Relaxed structures: P63/mmc ScAl3C3(0001) on C2/m NiPS3(001)

6 cells of ScAl3C3(0001) on 1 of NiPS3(001), with [01-10] along [100]; the film is strained by +0.2% and +0.1% in the plane and +0.1% along its normal. The learned potential PET-MAD placed the film on the substrate, for up to three pairs of terminations. DFT then relaxed up to 6 Å on each side of the interface, with the rest of the substrate held and the rest of the film rigid, and the same atoms of each slab alone.

The interface (54 Al, 54 C, 16 Ni, 16 P, 48 S and 18 Sc atoms), relaxed in r2SCAN+rVV10:
206
Lattice="5.8008 0 0 0 10.0412 0 0 0 64" pbc="T T F"
S 2.509 0.794 7.745
S 5.338 2.51 7.737
S 2.509 4.227 7.745
S 5.409 5.814 7.745
S 2.437 7.531 7.737
S 5.409 9.248 7.745
P 1.52 2.51 8.188
P 4.42 7.531 8.188
Ni 4.413 0.839 9.267
Ni 4.413 4.181 9.267
Ni 1.512 5.86 9.267
Ni 1.512 9.202 9.267
P 1.505 2.51 10.347
P 4.405 7.531 10.347
S 0.516 0.794 10.789
S 3.488 2.51 10.797
S 0.516 4.227 10.789
S 3.416 5.814 10.789
S 0.587 7.531 10.797
S 3.416 9.248 10.789
S 4.422 0.794 14.075
S 1.45 2.51 14.067
S 4.422 4.227 14.075
S 1.521 5.814 14.075
S 4.35 7.531 14.067
S 1.521 9.248 14.075
P 3.433 2.51 14.518
P 0.532 7.531 14.518
Ni 0.525 0.839 15.597
Ni 0.525 4.181 15.597
Ni 3.425 5.86 15.597
Ni 3.425 9.202 15.597
P 3.418 2.51 16.676
P 0.517 7.531 16.676
S 2.429 0.794 17.119
S 5.401 2.51 17.127
S 2.429 4.227 17.119
S 5.329 5.814 17.119
S 2.5 7.531 17.127
S 5.329 9.248 17.119
S 0.534 0.794 20.404
S 3.363 2.51 20.396
S 0.534 4.227 20.404
S 3.434 5.814 20.404
S 0.462 7.531 20.396
S 3.434 9.248 20.404
P 5.345 2.51 20.847
P 2.445 7.531 20.847
Ni 2.438 0.839 21.926
Ni 2.438 4.181 21.926
Ni 5.338 5.86 21.926
Ni 5.338 9.202 21.926
P 5.331 2.51 23.006
P 2.43 7.531 23.006
S 4.342 0.794 23.448
S 4.342 4.227 23.448
S 1.441 5.814 23.448
S 1.441 9.248 23.448
S 1.513 2.51 23.456
S 4.413 7.531 23.456
S 2.344 7.54 26.639
S 5.313 5.817 26.671
S 5.312 9.258 26.676
S 2.396 0.853 26.85
S 5.312 2.508 26.852
S 2.395 4.169 26.853
P 4.325 7.537 27.094
P 1.427 2.509 27.562
Ni 1.404 5.903 28.128
Ni 1.412 9.181 28.133
Ni 4.316 0.819 28.226
Ni 4.337 4.211 28.208
P 4.231 7.532 29.267
S 0.341 0.56 29.709
S 3.587 2.537 29.739
S 0.399 4.434 29.698
S 3.271 5.826 29.759
S 0.418 7.518 29.794
S 3.25 9.226 29.771
P 1.467 2.52 29.896
Sc 5.263 2.5 31.863
Sc 5.397 5.829 31.893
Sc 5.397 9.222 31.893
C 4.376 7.523 32.988
C 4.372 0.838 33.09
C 1.318 2.502 33.082
C 4.375 4.166 33.085
C 1.296 5.848 33.256
C 1.294 9.2 33.259
Al 3.208 2.505 33.636
Al 3.228 5.87 33.583
Al 3.227 9.177 33.584
Al 0.536 0.858 33.792
Al 0.536 4.15 33.789
Al 0.486 7.524 33.806
Al 4.288 0.826 35.552
Al 4.289 4.182 35.555
Al 1.394 5.851 35.608
Al 1.393 9.198 35.607
C 3.319 2.504 35.72
C 3.328 5.852 35.721
Al 4.284 7.525 35.666
C 3.328 9.197 35.721
C 0.424 0.844 35.785
C 0.426 4.163 35.784
C 0.415 7.524 35.8
Al 1.399 2.503 35.858
Al 0.428 0.83 37.756
Al 3.328 2.504 37.756
Al 0.428 4.177 37.756
Al 3.328 5.851 37.756
Al 0.428 7.524 37.756
Al 3.328 9.198 37.756
C 4.294 0.831 38.465
C 1.394 2.504 38.465
C 4.294 4.178 38.465
C 1.394 5.851 38.465
C 4.294 7.525 38.465
C 1.394 9.198 38.465
Sc 2.36 0.831 39.921
Sc 5.261 2.504 39.921
Sc 2.36 4.178 39.921
Sc 5.261 5.851 39.921
Sc 2.36 7.525 39.921
Sc 5.261 9.198 39.921
C 0.425 0.831 41.378
C 3.326 2.504 41.378
C 0.425 4.178 41.378
C 3.326 5.851 41.378
C 0.425 7.525 41.378
C 3.326 9.198 41.378
Al 4.292 0.83 42.086
Al 1.392 2.504 42.086
Al 4.292 4.177 42.086
Al 1.392 5.851 42.086
Al 4.292 7.525 42.086
Al 1.392 9.198 42.086
Al 0.426 0.829 44.095
C 4.294 0.83 44.096
C 1.393 2.503 44.096
Al 3.327 2.503 44.095
Al 0.426 4.176 44.095
C 4.294 4.177 44.096
Al 3.327 5.85 44.095
C 1.393 5.85 44.096
Al 0.426 7.524 44.095
C 4.294 7.524 44.096
C 1.393 9.197 44.096
Al 3.327 9.197 44.095
Al 4.292 0.83 46.105
Al 1.392 2.503 46.105
Al 4.292 4.177 46.105
Al 1.392 5.851 46.105
Al 4.292 7.524 46.105
Al 1.392 9.198 46.105
C 0.426 0.829 46.814
C 3.327 2.503 46.814
C 0.426 4.176 46.814
C 3.327 5.85 46.814
C 0.426 7.523 46.814
C 3.327 9.197 46.814
Sc 2.359 0.83 48.272
Sc 5.26 2.504 48.272
Sc 2.359 4.178 48.272
Sc 5.26 5.851 48.272
Sc 2.359 7.525 48.272
Sc 5.26 9.198 48.272
C 4.295 0.83 49.729
C 1.395 2.504 49.729
C 4.295 4.177 49.729
C 1.395 5.851 49.729
C 4.295 7.525 49.729
C 1.395 9.198 49.729
Al 0.427 0.832 50.438
Al 3.328 2.506 50.438
Al 0.427 4.179 50.438
Al 3.328 5.853 50.438
Al 0.427 7.526 50.438
Al 3.328 9.2 50.438
C 3.321 2.503 52.405
C 3.321 5.85 52.405
C 3.321 9.197 52.405
C 0.43 0.829 52.5
Al 4.299 0.83 52.453
Al 1.386 2.502 52.505
C 0.43 4.176 52.5
Al 4.299 4.177 52.453
Al 1.386 5.849 52.505
C 0.43 7.523 52.5
Al 4.299 7.524 52.453
Al 1.386 9.197 52.505
Al 3.443 2.505 54.367
Al 3.443 5.852 54.367
Al 3.443 9.199 54.367
Al 0.316 0.827 54.614
Al 0.316 4.175 54.614
Al 0.316 7.522 54.614
C 4.193 0.831 55.013
C 4.193 4.178 55.013
C 4.193 7.526 55.013
C 1.506 2.504 55.217
C 1.506 5.851 55.217
C 1.506 9.198 55.217
Sc 2.506 0.833 56.26
Sc 2.506 4.18 56.26
Sc 2.506 7.527 56.26

The strained slab of P63/mmc ScAl3C3(0001) alone (54 Al, 54 C and 18 Sc atoms), relaxed in r2SCAN+rVV10:
126
Lattice="5.8008 0 0 0 10.0412 0 0 0 38.4" pbc="T T F"
Sc 5.35 2.509 7.044
Sc 5.351 5.851 7.045
Sc 5.369 9.201 7.056
C 4.36 0.832 8.041
C 4.36 7.528 8.04
C 4.358 4.18 8.051
C 1.275 2.508 8.258
C 1.275 5.852 8.261
C 1.273 9.2 8.31
Al 3.185 2.505 8.71
Al 3.185 5.855 8.71
Al 3.196 9.2 8.711
Al 0.503 0.845 8.929
Al 0.512 4.179 8.923
Al 0.502 7.515 8.93
C 3.301 2.506 10.811
Al 4.264 4.18 10.847
C 3.301 5.854 10.811
Al 1.365 9.2 10.814
C 3.304 9.2 10.812
C 0.392 0.836 10.905
Al 4.263 0.833 10.864
Al 1.367 2.507 10.867
C 0.394 4.179 10.902
Al 1.366 5.853 10.864
C 0.392 7.524 10.905
Al 4.263 7.527 10.865
Al 0.398 0.833 12.874
Al 3.298 2.506 12.874
Al 0.398 4.18 12.874
Al 3.298 5.853 12.874
Al 0.398 7.527 12.874
Al 3.298 9.2 12.874
C 4.265 0.833 13.583
C 1.364 2.507 13.583
C 4.265 4.18 13.583
C 1.364 5.854 13.583
C 4.265 7.527 13.583
C 1.364 9.201 13.583
Sc 2.33 0.833 15.04
Sc 5.231 2.506 15.04
Sc 2.33 4.18 15.04
Sc 5.231 5.854 15.04
Sc 2.33 7.527 15.04
Sc 5.231 9.201 15.04
C 0.396 0.833 16.496
C 3.296 2.507 16.496
C 0.396 4.18 16.496
C 3.296 5.854 16.496
C 0.396 7.527 16.496
C 3.296 9.201 16.496
Al 4.262 0.833 17.204
Al 1.362 2.506 17.204
Al 4.262 4.18 17.204
Al 1.362 5.853 17.204
Al 4.262 7.527 17.204
Al 1.362 9.2 17.204
Al 0.396 0.832 19.213
C 4.264 0.832 19.214
C 1.364 2.506 19.214
Al 3.297 2.505 19.213
Al 0.396 4.179 19.213
C 4.264 4.179 19.214
C 1.364 5.853 19.214
Al 3.297 5.853 19.213
Al 0.396 7.526 19.213
C 4.264 7.526 19.214
C 1.364 9.2 19.214
Al 3.297 9.2 19.213
Al 4.262 0.832 21.224
Al 1.362 2.506 21.224
Al 4.262 4.179 21.224
Al 1.362 5.853 21.224
Al 4.262 7.527 21.224
Al 1.362 9.2 21.224
C 0.397 0.832 21.932
C 3.297 2.505 21.932
C 0.397 4.179 21.932
C 3.297 5.852 21.932
C 0.397 7.526 21.932
C 3.297 9.199 21.932
Sc 2.33 0.833 23.39
Sc 5.23 2.506 23.39
Sc 2.33 4.18 23.39
Sc 5.23 5.854 23.39
Sc 2.33 7.527 23.39
Sc 5.23 9.201 23.39
C 4.265 0.833 24.848
C 1.365 2.506 24.848
C 4.265 4.18 24.848
C 1.365 5.853 24.848
C 4.265 7.527 24.848
C 1.365 9.2 24.848
Al 0.398 0.835 25.556
Al 3.298 2.508 25.556
Al 0.398 4.181 25.556
Al 3.298 5.855 25.556
Al 0.398 7.529 25.556
Al 3.298 9.202 25.556
C 3.291 2.506 27.523
C 3.291 5.853 27.523
C 3.291 9.2 27.523
C 0.4 0.831 27.618
Al 4.269 0.833 27.572
Al 1.356 2.505 27.623
C 0.4 4.178 27.618
Al 4.269 4.18 27.572
Al 1.356 5.852 27.623
C 0.4 7.525 27.618
Al 4.269 7.527 27.572
Al 1.356 9.199 27.623
Al 3.413 2.507 29.485
Al 3.413 5.854 29.485
Al 3.413 9.201 29.485
Al 0.286 0.83 29.733
Al 0.286 4.177 29.733
Al 0.286 7.524 29.733
C 4.163 0.834 30.131
C 4.163 4.181 30.131
C 4.163 7.528 30.131
C 1.476 2.506 30.335
C 1.476 5.854 30.335
C 1.476 9.201 30.335
Sc 2.477 0.835 31.378
Sc 2.477 4.183 31.378
Sc 2.477 7.53 31.378
